Relaxed structures: Cmcm Pd3S(110) on Pnnm OsSb2(010)

4 cells of Pd3S(110) on 6 of OsSb2(010), with [001] along [001]; the film is strained by +2.4% and −2.0% in the plane and +0.2% along its normal. The learned potential PET-MAD placed the film on the substrate, for up to three pairs of terminations. DFT then relaxed up to 6 Å on each side of the interface, with the rest of the substrate held and the rest of the film rigid, and the same atoms of each slab alone.

The interface (42 Os, 72 Pd, 24 S and 84 Sb atoms), relaxed in r2SCAN+rVV10:
222
Lattice="6.4512 0 0 0 17.8501 0 0 0 50.4" pbc="T T F"
Sb 1.609 4.148 7.396
Sb 4.835 4.148 7.396
Sb 1.609 10.098 7.396
Sb 4.835 10.098 7.396
Sb 1.609 16.048 7.396
Sb 4.835 16.048 7.396
Os 3.224 5.864 8.632
Os 6.449 5.864 8.632
Os 3.224 11.814 8.632
Os 6.449 11.814 8.632
Os 3.224 17.764 8.632
Os 6.449 17.764 8.632
Sb 1.611 1.901 9.351
Sb 4.837 1.901 9.351
Sb 1.611 7.851 9.351
Sb 4.837 7.851 9.351
Sb 1.611 13.801 9.351
Sb 4.837 13.801 9.351
Sb 3.224 4.85 10.927
Sb 6.449 4.85 10.927
Sb 3.224 10.8 10.927
Sb 6.449 10.8 10.927
Sb 3.224 16.75 10.927
Sb 6.449 16.75 10.927
Os 1.61 2.957 11.83
Os 4.835 2.957 11.83
Os 1.61 8.907 11.83
Os 4.835 8.907 11.83
Os 1.61 14.857 11.83
Os 4.835 14.857 11.83
Sb 0 1.079 12.784
Sb 3.226 1.079 12.784
Sb 0 7.029 12.784
Sb 3.226 7.029 12.784
Sb 0 12.979 12.784
Sb 3.226 12.979 12.784
Sb 1.613 4.054 14.239
Sb 4.838 4.054 14.239
Sb 1.613 10.004 14.239
Sb 4.838 10.004 14.239
Sb 1.613 15.954 14.239
Sb 4.838 15.954 14.239
Os 0 0 15.187
Os 3.226 0 15.187
Os 0 5.95 15.187
Os 3.226 5.95 15.187
Os 0 11.9 15.187
Os 3.226 11.9 15.187
Sb 1.613 1.896 16.135
Sb 4.838 1.896 16.135
Sb 1.613 7.846 16.135
Sb 4.838 7.846 16.135
Sb 1.613 13.796 16.135
Sb 4.838 13.796 16.135
Sb 0 4.871 17.591
Sb 3.226 4.871 17.591
Sb 0 10.821 17.591
Sb 3.226 10.821 17.591
Sb 0 16.771 17.591
Sb 3.226 16.771 17.591
Os 1.613 2.975 18.539
Os 4.838 2.975 18.539
Os 1.613 8.925 18.539
Os 4.838 8.925 18.539
Os 1.613 14.875 18.539
Os 4.838 14.875 18.539
Sb 0 1.079 19.487
Sb 3.226 1.079 19.487
Sb 0 7.029 19.487
Sb 3.226 7.029 19.487
Sb 0 12.979 19.487
Sb 3.226 12.979 19.487
Sb 1.613 4.054 20.942
Sb 4.838 4.054 20.942
Sb 1.613 10.004 20.942
Sb 4.838 10.004 20.942
Sb 1.613 15.954 20.942
Sb 4.838 15.954 20.942
Os 0 0 21.89
Os 3.226 0 21.89
Os 0 5.95 21.89
Os 3.226 5.95 21.89
Os 0 11.9 21.89
Os 3.226 11.9 21.89
Sb 1.613 1.896 22.838
Sb 4.838 1.896 22.838
Sb 1.613 7.846 22.838
Sb 4.838 7.846 22.838
Sb 1.613 13.796 22.838
Sb 4.838 13.796 22.838
Sb 0 4.871 24.294
Sb 3.226 4.871 24.294
Sb 0 10.821 24.294
Sb 3.226 10.821 24.294
Sb 0 16.771 24.294
Sb 3.226 16.771 24.294
Os 4.837 2.991 25.239
Os 4.839 14.847 25.227
Os 1.613 2.995 25.285
Os 1.613 8.93 25.256
Os 4.838 8.905 25.256
Os 1.613 14.879 25.27
Sb 3.242 1.117 26.182
Sb 6.435 1.118 26.181
Sb 3.237 7.013 26.19
Sb 6.437 7.013 26.189
Sb 3.24 12.978 26.221
Sb 6.438 12.978 26.223
Sb 1.613 10.265 27.546
Sb 1.612 16.262 27.506
Sb 4.835 4.054 27.604
Sb 4.84 15.87 27.574
Sb 1.609 4.164 27.706
Sb 4.839 9.974 27.66
Os 3.461 0.032 28.471
Os 6.216 0.035 28.471
Os 3.35 5.978 28.599
Os 6.321 5.975 28.598
Os 3.372 11.908 28.579
Os 6.307 11.908 28.582
Sb 1.609 7.863 29.003
Sb 1.617 13.692 29.339
Sb 1.614 1.425 29.642
Pd 3.384 3.325 29.72
Pd 6.283 3.315 29.718
Sb 4.834 7.838 29.802
Pd 4.839 15.959 30.101
Pd 1.619 16.198 30.09
Sb 4.841 13.378 30.199
Pd 4.837 10.387 30.506
Sb 4.835 0.967 30.689
Pd 1.615 11.149 30.825
Pd 4.84 5.412 30.862
Pd 1.577 6.415 31.043
S 1.593 4.15 31.748
S 1.596 8.906 31.702
S 1.593 0.006 31.836
S 1.584 13.381 31.858
Pd 4.798 3.097 32.276
Pd 4.855 7.693 32.382
Pd 4.728 12.231 32.461
Pd 4.808 16.761 32.544
Pd 6.41 9.916 32.946
Pd 3.179 5.337 33.046
Pd 3.24 9.867 32.962
Pd 3.205 14.445 33.026
Pd 6.372 14.404 33.004
Pd 3.175 0.979 33.143
Pd 6.45 0.993 33.123
Pd 0.008 5.312 33.068
Pd 1.573 7.578 33.655
Pd 1.634 12.005 33.673
Pd 1.547 16.486 33.696
Pd 1.599 3.082 33.781
S 4.818 6.316 34.363
S 4.828 10.76 34.397
S 4.803 15.253 34.436
S 4.814 1.88 34.459
Pd 4.801 4.086 35.025
Pd 4.819 8.535 35.044
Pd 4.821 13.004 35.083
Pd 4.824 17.477 35.146
Pd 1.583 0.818 35.423
Pd 1.607 5.335 35.408
Pd 1.595 9.774 35.362
Pd 1.561 14.223 35.36
S 1.587 3.053 36.109
S 1.587 7.539 36.051
S 1.592 11.977 36.063
S 1.583 16.42 36.087
Pd 4.81 1.833 36.743
Pd 4.81 6.295 36.743
Pd 4.81 10.758 36.743
Pd 4.81 15.22 36.743
Pd 3.2 4.026 37.398
Pd 6.426 4.024 37.398
Pd 3.2 8.488 37.398
Pd 6.426 8.486 37.398
Pd 6.426 12.949 37.398
Pd 3.2 12.951 37.398
Pd 3.2 17.413 37.398
Pd 6.426 17.412 37.398
Pd 1.582 1.749 38.065
Pd 1.582 6.211 38.065
Pd 1.582 10.674 38.065
Pd 1.582 15.136 38.065
S 4.815 0.509 38.741
S 4.815 4.972 38.741
S 4.815 9.434 38.741
S 4.815 13.897 38.741
Pd 4.799 2.706 39.384
Pd 4.799 7.169 39.384
Pd 4.799 11.631 39.384
Pd 4.799 16.094 39.384
Pd 1.599 3.949 39.683
Pd 1.599 8.411 39.683
Pd 1.599 12.873 39.683
Pd 1.599 17.336 39.683
S 1.582 1.684 40.427
S 1.582 6.146 40.427
S 1.582 10.609 40.427
S 1.582 15.072 40.427
Pd 4.803 0.444 41.114
Pd 4.803 4.907 41.114
Pd 4.803 9.369 41.114
Pd 4.803 13.832 41.114
Pd 3.208 2.593 41.725
Pd 6.4 2.595 41.71
Pd 3.208 7.055 41.725
Pd 6.4 7.058 41.71
Pd 3.208 11.518 41.725
Pd 6.4 11.52 41.71
Pd 3.208 15.98 41.725
Pd 6.4 15.983 41.71
Pd 1.573 0.311 42.274
Pd 1.573 4.774 42.274
Pd 1.573 9.236 42.274
Pd 1.573 13.699 42.274
S 4.811 3.648 43.006
S 4.811 8.11 43.006
S 4.811 12.573 43.006
S 4.811 17.035 43.006

The strained slab of Cmcm Pd3S(110) alone (72 Pd and 24 S atoms), relaxed in r2SCAN+rVV10:
96
Lattice="6.4512 0 0 0 17.8501 0 0 0 25.6" pbc="T T F"
Pd 2.826 4.169 6.612
Pd 5.104 5.527 6.935
Pd 4.079 9.931 7.029
Pd 3.95 14.437 6.981
S 1 5.337 7.213
Pd 0.876 7.634 7.212
Pd 1.671 12.028 7.183
S 1.735 9.744 7.341
S 1.61 14.298 7.322
Pd 0.795 16.493 7.276
S 1.294 0.879 7.363
Pd 0.438 3.092 7.364
Pd 4.396 3.316 8.543
Pd 4.763 7.77 8.477
Pd 4.275 12.236 8.528
Pd 4.634 16.661 8.49
Pd 6.317 10.115 8.831
Pd 2.764 5.749 8.912
Pd 6.236 14.363 8.921
Pd 2.89 1.003 9.049
Pd 6.178 1.077 9.075
Pd 6.252 5.383 9.309
Pd 2.806 14.562 9.318
Pd 2.88 9.848 9.369
Pd 1.585 3.279 9.775
Pd 1.449 12.202 9.818
Pd 1.224 16.694 9.836
Pd 1.059 7.768 9.856
S 4.708 10.861 10.346
S 4.523 1.905 10.405
S 4.47 6.402 10.351
S 4.652 15.32 10.382
Pd 4.465 4.211 11.118
Pd 4.735 8.646 11.097
Pd 4.737 13.112 11.086
Pd 4.655 17.555 11.114
Pd 1.306 1.023 11.424
Pd 1.504 5.457 11.425
Pd 1.192 9.942 11.457
Pd 1.198 14.39 11.451
S 1.396 3.197 12.093
S 1.391 7.649 12.111
S 1.399 12.122 12.107
S 1.394 16.583 12.108
Pd 4.613 1.953 12.763
Pd 4.613 6.415 12.763
Pd 4.613 10.878 12.763
Pd 4.613 15.341 12.763
Pd 3.002 4.146 13.418
Pd 6.228 4.144 13.418
Pd 3.002 8.608 13.418
Pd 6.228 8.607 13.418
Pd 3.002 13.071 13.418
Pd 6.228 13.069 13.418
Pd 3.002 17.534 13.418
Pd 6.228 17.532 13.418
Pd 1.384 1.869 14.085
Pd 1.384 6.332 14.085
Pd 1.384 10.794 14.085
Pd 1.384 15.256 14.085
S 4.617 0.63 14.761
S 4.617 5.092 14.761
S 4.617 9.555 14.761
S 4.617 14.017 14.761
Pd 4.601 2.826 15.404
Pd 4.601 7.289 15.404
Pd 4.601 11.752 15.404
Pd 4.601 16.214 15.404
Pd 1.402 4.069 15.703
Pd 1.402 8.531 15.703
Pd 1.402 12.994 15.703
Pd 1.402 17.456 15.703
S 1.385 1.804 16.447
S 1.385 6.267 16.447
S 1.385 10.729 16.447
S 1.385 15.192 16.447
Pd 4.606 0.565 17.134
Pd 4.606 5.027 17.134
Pd 4.606 9.49 17.134
Pd 4.606 13.952 17.134
Pd 3.011 2.713 17.745
Pd 6.202 2.716 17.73
Pd 3.011 7.175 17.745
Pd 6.202 7.178 17.73
Pd 3.011 11.638 17.745
Pd 6.202 11.64 17.73
Pd 3.011 16.101 17.745
Pd 6.202 16.103 17.73
Pd 1.375 0.432 18.294
Pd 1.375 4.894 18.294
Pd 1.375 9.357 18.294
Pd 1.375 13.819 18.294
S 4.613 3.768 19.026
S 4.613 8.23 19.026
S 4.613 12.693 19.026
S 4.613 17.155 19.026

The interface (42 Os, 72 Pd, 24 S and 84 Sb atoms), relaxed in r2SCAN+rVV10:
222
Lattice="6.4512 0 0 0 17.8501 0 0 0 50.4" pbc="T T F"
Sb 1.609 4.148 7.417
Sb 4.835 4.148 7.417
Sb 1.609 10.098 7.417
Sb 4.835 10.098 7.417
Sb 1.609 16.048 7.417
Sb 4.835 16.048 7.417
Os 3.224 5.864 8.653
Os 6.449 5.864 8.653
Os 3.224 11.814 8.653
Os 6.449 11.814 8.653
Os 3.224 17.764 8.653
Os 6.449 17.764 8.653
Sb 1.611 1.901 9.372
Sb 4.837 1.901 9.372
Sb 1.611 7.851 9.372
Sb 4.837 7.851 9.372
Sb 1.611 13.801 9.372
Sb 4.837 13.801 9.372
Sb 3.224 4.85 10.948
Sb 6.449 4.85 10.948
Sb 3.224 10.8 10.948
Sb 6.449 10.8 10.948
Sb 3.224 16.75 10.948
Sb 6.449 16.75 10.948
Os 1.61 2.957 11.851
Os 4.835 2.957 11.851
Os 1.61 8.907 11.851
Os 4.835 8.907 11.851
Os 1.61 14.857 11.851
Os 4.835 14.857 11.851
Sb 0 1.079 12.805
Sb 3.226 1.079 12.805
Sb 0 7.029 12.805
Sb 3.226 7.029 12.805
Sb 0 12.979 12.805
Sb 3.226 12.979 12.805
Sb 1.613 4.054 14.26
Sb 4.838 4.054 14.26
Sb 1.613 10.004 14.26
Sb 4.838 10.004 14.26
Sb 1.613 15.954 14.26
Sb 4.838 15.954 14.26
Os 0 0 15.208
Os 3.226 0 15.208
Os 0 5.95 15.208
Os 3.226 5.95 15.208
Os 0 11.9 15.208
Os 3.226 11.9 15.208
Sb 1.613 1.896 16.157
Sb 4.838 1.896 16.157
Sb 1.613 7.846 16.157
Sb 4.838 7.846 16.157
Sb 1.613 13.796 16.157
Sb 4.838 13.796 16.157
Sb 0 4.871 17.612
Sb 3.226 4.871 17.612
Sb 0 10.821 17.612
Sb 3.226 10.821 17.612
Sb 0 16.771 17.612
Sb 3.226 16.771 17.612
Os 1.613 2.975 18.56
Os 4.838 2.975 18.56
Os 1.613 8.925 18.56
Os 4.838 8.925 18.56
Os 1.613 14.875 18.56
Os 4.838 14.875 18.56
Sb 0 1.079 19.508
Sb 3.226 1.079 19.508
Sb 0 7.029 19.508
Sb 3.226 7.029 19.508
Sb 0 12.979 19.508
Sb 3.226 12.979 19.508
Sb 1.613 4.054 20.963
Sb 4.838 4.054 20.963
Sb 1.613 10.004 20.963
Sb 4.838 10.004 20.963
Sb 1.613 15.954 20.963
Sb 4.838 15.954 20.963
Os 0 0 21.912
Os 3.226 0 21.912
Os 0 5.95 21.912
Os 3.226 5.95 21.912
Os 0 11.9 21.912
Os 3.226 11.9 21.912
Sb 1.613 1.896 22.86
Sb 4.838 1.896 22.86
Sb 1.613 7.846 22.86
Sb 4.838 7.846 22.86
Sb 1.613 13.796 22.86
Sb 4.838 13.796 22.86
Sb 0 4.871 24.315
Sb 3.226 4.871 24.315
Sb 0 10.821 24.315
Sb 3.226 10.821 24.315
Sb 0 16.771 24.315
Sb 3.226 16.771 24.315
Os 4.851 2.949 25.264
Os 1.636 2.978 25.285
Os 1.614 8.923 25.29
Os 4.833 8.933 25.287
Os 1.592 14.887 25.253
Os 4.835 14.89 25.266
Sb 0.021 1.088 26.231
Sb 0.008 7.01 26.229
Sb 3.278 7.016 26.248
Sb 3.197 13.014 26.178
Sb 6.431 12.997 26.186
Sb 3.222 1.085 26.251
Sb 4.941 4.011 27.619
Sb 1.557 10.102 27.643
Sb 4.752 10.14 27.583
Sb 1.551 16.04 27.594
Sb 4.846 16.075 27.617
Sb 1.715 4.105 27.718
Os 6.361 11.958 28.523
Os 0.021 0.075 28.589
Os 3.524 5.904 28.638
Os 6.427 5.91 28.57
Os 3.117 12.032 28.59
Os 3.163 17.77 28.646
Sb 1.772 7.725 29.221
Sb 4.827 13.913 29.427
Sb 1.396 13.926 29.491
Sb 4.817 1.868 29.582
Sb 1.547 1.964 29.75
Sb 5.142 7.632 30.023
Pd 4.463 10.135 30.114
Pd 1.652 5.329 30.597
S 3.839 4.798 30.85
S 3.006 16.71 30.765
S 2.971 11.911 30.969
S 2.467 8.803 31.402
Pd 3.191 14.333 31.376
Pd 6.287 0.861 31.522
Pd 3.255 1.032 31.509
Pd 0.122 9.489 31.636
Pd 6.248 14.132 31.61
Pd 5.797 5.663 31.732
Pd 4.74 3.131 32.239
Pd 1.299 3.268 32.249
Pd 1.25 16.474 32.195
Pd 4.642 16.463 32.332
Pd 1.223 11.876 32.435
Pd 4.636 11.715 32.466
Pd 4.365 7.881 32.583
Pd 1.351 7.265 32.719
Pd 3.224 5.335 33.073
Pd 2.646 9.89 33.402
Pd 1.78 0.938 33.687
Pd 1.827 14.307 33.696
S 6.18 2.2 33.783
S 6.184 15.636 33.816
S 6.008 6.678 33.958
S 6.202 11.16 33.969
Pd 6.201 4.411 34.425
Pd 5.859 13.38 34.435
Pd 6.287 8.932 34.484
Pd 5.86 17.833 34.452
Pd 3.081 3.157 34.776
Pd 3.139 12.185 34.841
Pd 3.117 16.611 34.752
Pd 2.985 7.63 34.936
S 3.035 5.391 35.492
S 3.079 0.989 35.581
S 3.061 9.944 35.617
S 3.084 14.421 35.589
Pd 6.271 2.216 36.222
Pd 6.271 6.679 36.222
Pd 6.271 11.141 36.222
Pd 6.271 15.604 36.222
Pd 1.435 0.025 36.877
Pd 4.661 0.023 36.877
Pd 1.435 4.487 36.877
Pd 4.661 4.486 36.877
Pd 4.661 8.948 36.877
Pd 1.435 8.95 36.877
Pd 1.435 13.412 36.877
Pd 4.661 13.411 36.877
Pd 3.056 2.289 37.529
Pd 3.056 6.752 37.529
Pd 3.056 11.214 37.529
Pd 3.056 15.677 37.529
S 6.276 3.554 38.216
S 6.276 8.017 38.216
S 6.276 12.48 38.216
S 6.276 16.942 38.216
Pd 6.263 1.364 38.855
Pd 6.263 5.826 38.855
Pd 6.263 10.289 38.855
Pd 6.263 14.751 38.855
Pd 3.051 0.082 39.171
Pd 3.051 4.544 39.171
Pd 3.051 9.007 39.171
Pd 3.051 13.469 39.171
S 3.048 2.341 39.886
S 3.048 6.803 39.886
S 3.048 11.266 39.886
S 3.048 15.729 39.886
Pd 6.271 3.624 40.508
Pd 6.271 8.086 40.508
Pd 6.271 12.549 40.508
Pd 6.271 17.011 40.508
Pd 1.464 1.388 41.189
Pd 4.624 1.384 41.196
Pd 4.624 5.847 41.196
Pd 1.464 5.851 41.189
Pd 1.464 10.313 41.189
Pd 4.624 10.309 41.196
Pd 1.464 14.776 41.189
Pd 4.624 14.772 41.196
Pd 3.046 3.641 41.786
Pd 3.046 8.104 41.786
Pd 3.046 12.566 41.786
Pd 3.046 17.029 41.786
S 6.274 0.46 42.604
S 6.274 4.923 42.604
S 6.274 9.385 42.604
S 6.274 13.848 42.604
Pd 6.256 2.713 43.04
Pd 6.256 7.176 43.04
Pd 6.256 11.638 43.04
Pd 6.256 16.101 43.04

The strained slab of Cmcm Pd3S(110) alone (72 Pd and 24 S atoms), relaxed in r2SCAN+rVV10:
96
Lattice="6.4512 0 0 0 17.8501 0 0 0 25.6" pbc="T T F"
Pd 3.407 1.777 6.604
Pd 2.876 6.239 6.605
Pd 3.407 10.702 6.604
Pd 2.876 15.164 6.604
S 3.151 4.039 7.044
S 3.133 8.502 7.044
S 3.151 12.964 7.044
S 3.133 17.427 7.044
Pd 6.061 0.889 7.888
Pd 0.222 5.352 7.888
Pd 6.061 9.815 7.888
Pd 0.222 14.277 7.888
Pd 1.577 3.022 8.411
Pd 4.707 7.485 8.411
Pd 1.577 11.947 8.411
Pd 4.707 16.41 8.411
Pd 4.788 3.333 8.539
Pd 1.496 7.795 8.539
Pd 4.787 12.258 8.54
Pd 1.496 16.72 8.539
Pd 3.298 0.948 9.154
Pd 2.986 5.411 9.154
Pd 3.298 9.874 9.154
Pd 2.986 14.336 9.154
S 6.378 2.208 9.737
S 6.357 6.671 9.737
S 6.378 11.133 9.737
S 6.357 15.596 9.737
Pd 6.443 4.457 10.506
Pd 6.295 8.92 10.506
Pd 6.443 13.382 10.506
Pd 6.295 17.845 10.506
Pd 3.102 3.2 10.792
Pd 3.183 7.663 10.792
Pd 3.102 12.125 10.792
Pd 3.183 16.588 10.792
S 3.144 0.998 11.452
S 3.141 5.46 11.452
S 3.144 9.923 11.452
S 3.141 14.385 11.452
Pd 6.366 2.248 12.132
Pd 6.366 6.71 12.132
Pd 6.366 11.173 12.132
Pd 6.366 15.635 12.132
Pd 1.53 0.056 12.787
Pd 4.755 0.054 12.787
Pd 1.53 4.519 12.787
Pd 4.755 4.517 12.787
Pd 1.53 8.981 12.787
Pd 4.755 8.98 12.787
Pd 1.53 13.444 12.787
Pd 4.755 13.442 12.787
Pd 3.15 2.32 13.439
Pd 3.15 6.783 13.439
Pd 3.15 11.245 13.439
Pd 3.15 15.708 13.439
S 6.371 3.586 14.125
S 6.371 8.048 14.125
S 6.371 12.511 14.125
S 6.371 16.973 14.125
Pd 6.358 1.395 14.765
Pd 6.358 5.858 14.765
Pd 6.358 10.32 14.765
Pd 6.358 14.783 14.765
Pd 3.146 0.113 15.081
Pd 3.146 4.576 15.081
Pd 3.146 9.038 15.081
Pd 3.146 13.501 15.081
S 3.143 2.372 15.795
S 3.143 6.835 15.795
S 3.143 11.297 15.795
S 3.143 15.76 15.795
Pd 6.366 3.655 16.417
Pd 6.366 8.118 16.417
Pd 6.366 12.58 16.417
Pd 6.366 17.043 16.417
Pd 1.559 1.419 17.099
Pd 4.718 1.416 17.106
Pd 1.559 5.882 17.099
Pd 4.718 5.878 17.106
Pd 1.559 10.345 17.099
Pd 4.718 10.341 17.106
Pd 1.559 14.807 17.099
Pd 4.718 14.803 17.106
Pd 3.141 3.673 17.696
Pd 3.141 8.135 17.696
Pd 3.141 12.598 17.696
Pd 3.141 17.06 17.696
S 6.369 0.491 18.514
S 6.369 4.954 18.514
S 6.369 9.416 18.514
S 6.369 13.879 18.514
Pd 6.351 2.744 18.95
Pd 6.351 7.207 18.95
Pd 6.351 11.669 18.95
Pd 6.351 16.132 18.95

The interface (42 Os, 72 Pd, 24 S and 84 Sb atoms), relaxed in r2SCAN+rVV10:
222
Lattice="6.4512 0 0 0 17.8501 0 0 0 50.4" pbc="T T F"
Sb 1.609 4.148 7.458
Sb 4.835 4.148 7.458
Sb 1.609 10.098 7.458
Sb 4.835 10.098 7.458
Sb 1.609 16.048 7.458
Sb 4.835 16.048 7.458
Os 3.224 5.864 8.694
Os 6.449 5.864 8.694
Os 3.224 11.814 8.694
Os 6.449 11.814 8.694
Os 3.224 17.764 8.694
Os 6.449 17.764 8.694
Sb 1.611 1.901 9.413
Sb 4.837 1.901 9.413
Sb 1.611 7.851 9.413
Sb 4.837 7.851 9.413
Sb 1.611 13.801 9.413
Sb 4.837 13.801 9.413
Sb 3.224 4.85 10.989
Sb 6.449 4.85 10.989
Sb 3.224 10.8 10.989
Sb 6.449 10.8 10.989
Sb 3.224 16.75 10.989
Sb 6.449 16.75 10.989
Os 1.61 2.957 11.893
Os 4.835 2.957 11.893
Os 1.61 8.907 11.893
Os 4.835 8.907 11.893
Os 1.61 14.857 11.893
Os 4.835 14.857 11.893
Sb 0 1.079 12.846
Sb 3.226 1.079 12.846
Sb 0 7.029 12.846
Sb 3.226 7.029 12.846
Sb 0 12.979 12.846
Sb 3.226 12.979 12.846
Sb 1.613 4.054 14.302
Sb 4.838 4.054 14.302
Sb 1.613 10.004 14.302
Sb 4.838 10.004 14.302
Sb 1.613 15.954 14.302
Sb 4.838 15.954 14.302
Os 0 0 15.25
Os 3.226 0 15.25
Os 0 5.95 15.25
Os 3.226 5.95 15.25
Os 0 11.9 15.25
Os 3.226 11.9 15.25
Sb 1.613 1.896 16.198
Sb 4.838 1.896 16.198
Sb 1.613 7.846 16.198
Sb 4.838 7.846 16.198
Sb 1.613 13.796 16.198
Sb 4.838 13.796 16.198
Sb 0 4.871 17.653
Sb 3.226 4.871 17.653
Sb 0 10.821 17.653
Sb 3.226 10.821 17.653
Sb 0 16.771 17.653
Sb 3.226 16.771 17.653
Os 1.613 2.975 18.601
Os 4.838 2.975 18.601
Os 1.613 8.925 18.601
Os 4.838 8.925 18.601
Os 1.613 14.875 18.601
Os 4.838 14.875 18.601
Sb 0 1.079 19.549
Sb 3.226 1.079 19.549
Sb 0 7.029 19.549
Sb 3.226 7.029 19.549
Sb 0 12.979 19.549
Sb 3.226 12.979 19.549
Sb 1.613 4.054 21.005
Sb 4.838 4.054 21.005
Sb 1.613 10.004 21.005
Sb 4.838 10.004 21.005
Sb 1.613 15.954 21.005
Sb 4.838 15.954 21.005
Os 0 0 21.953
Os 3.226 0 21.953
Os 0 5.95 21.953
Os 3.226 5.95 21.953
Os 0 11.9 21.953
Os 3.226 11.9 21.953
Sb 1.613 1.896 22.901
Sb 4.838 1.896 22.901
Sb 1.613 7.846 22.901
Sb 4.838 7.846 22.901
Sb 1.613 13.796 22.901
Sb 4.838 13.796 22.901
Sb 0 4.871 24.356
Sb 3.226 4.871 24.356
Sb 0 10.821 24.356
Sb 3.226 10.821 24.356
Sb 0 16.771 24.356
Sb 3.226 16.771 24.356
Os 1.614 2.973 25.343
Os 4.838 2.974 25.345
Os 1.621 8.941 25.314
Os 4.83 8.942 25.311
Os 1.611 14.869 25.296
Os 4.839 14.868 25.296
Sb 0 7.051 26.19
Sb 0 12.99 26.241
Sb 3.224 12.984 26.24
Sb 3.226 1.056 26.262
Sb 6.45 1.064 26.291
Sb 3.226 7.047 26.278
Sb 1.608 4.12 27.737
Sb 4.849 4.117 27.747
Sb 1.624 10.106 27.679
Sb 4.825 10.117 27.669
Sb 1.617 15.933 27.678
Sb 4.828 15.928 27.677
Os 0.007 6.042 28.56
Os 3.224 6.028 28.644
Os 3.22 11.97 28.593
Os 3.225 17.757 28.599
Os 0 11.953 28.664
Os 6.444 17.733 28.686
Sb 1.688 1.791 29.526
Sb 4.749 1.792 29.549
Sb 4.837 7.977 29.539
Sb 1.638 7.979 29.583
Sb 1.629 13.816 29.63
Sb 4.816 13.811 29.628
Pd 3.222 3.757 30.793
S 0.006 5.786 30.813
S 6.443 16.586 30.809
S 0.004 11.234 30.875
S 0.015 2.947 31.212
Pd 3.218 12.665 31.44
Pd 3.254 17.356 31.354
Pd 3.276 8.071 31.581
Pd 6.437 8.052 31.737
Pd 1.569 15.174 31.904
Pd 4.891 15.151 31.909
Pd 1.635 10.362 32.138
Pd 1.636 1.667 32.211
Pd 4.839 1.702 32.236
Pd 4.727 5.716 32.214
Pd 1.759 5.782 32.196
Pd 4.831 10.389 32.164
Pd 0.027 12.811 32.598
Pd 0.003 17.401 32.895
Pd 0.072 3.977 33.154
S 3.223 14.163 33.37
S 3.235 0.756 33.6
S 3.228 9.656 33.594
S 3.227 5.226 33.756
Pd 3.224 16.364 34.032
Pd 3.212 11.93 34.147
Pd 3.202 3.017 34.178
Pd 3.22 7.442 34.263
Pd 6.446 6.442 34.374
Pd 6.443 15.084 34.426
Pd 0.009 10.713 34.461
Pd 6.445 1.75 34.598
S 0.013 8.544 35.237
S 0.014 12.93 35.175
S 0.011 17.354 35.226
S 0.01 4.098 35.354
Pd 3.227 14.191 35.798
Pd 3.225 0.767 35.888
Pd 3.222 9.724 35.896
Pd 3.208 5.237 35.976
Pd 1.614 3.06 36.546
Pd 4.84 3.062 36.546
Pd 1.614 7.522 36.546
Pd 4.84 7.524 36.546
Pd 1.614 11.985 36.546
Pd 4.84 11.987 36.546
Pd 1.614 16.448 36.546
Pd 4.84 16.449 36.546
Pd 0.009 0.863 37.198
Pd 0.009 5.326 37.198
Pd 0.009 9.788 37.198
Pd 0.009 14.251 37.198
S 3.24 2.109 37.876
S 3.24 6.571 37.876
S 3.24 11.034 37.876
S 3.24 15.496 37.876
Pd 3.411 4.393 38.505
Pd 3.411 8.855 38.505
Pd 3.411 13.318 38.505
Pd 3.411 17.78 38.505
Pd 6.314 3.082 38.898
Pd 6.314 7.544 38.898
Pd 6.314 12.007 38.898
Pd 6.314 16.469 38.898
S 6.433 0.828 39.6
S 6.433 5.29 39.6
S 6.433 9.753 39.6
S 6.433 14.215 39.6
Pd 3.582 2.213 40.136
Pd 3.582 6.676 40.136
Pd 3.582 11.138 40.136
Pd 3.582 15.601 40.136
Pd 1.835 4.451 40.635
Pd 1.835 8.914 40.635
Pd 1.835 13.376 40.635
Pd 1.835 17.838 40.635
Pd 4.826 4.457 41.135
Pd 4.826 8.919 41.135
Pd 4.826 13.382 41.135
Pd 4.826 17.844 41.135
Pd 0.023 2.198 41.487
Pd 0.023 6.66 41.487
Pd 0.023 11.123 41.487
Pd 0.023 15.585 41.487
Pd 2.545 2.088 42.602
Pd 2.545 6.551 42.602
Pd 2.545 11.013 42.602
Pd 2.545 15.476 42.602
S 3.072 4.303 42.71
S 3.072 8.765 42.71
S 3.072 13.228 42.71
S 3.072 17.69 42.71
Pd 0.673 4.357 42.973
Pd 0.673 8.82 42.973
Pd 0.673 13.282 42.973
Pd 0.673 17.745 42.973
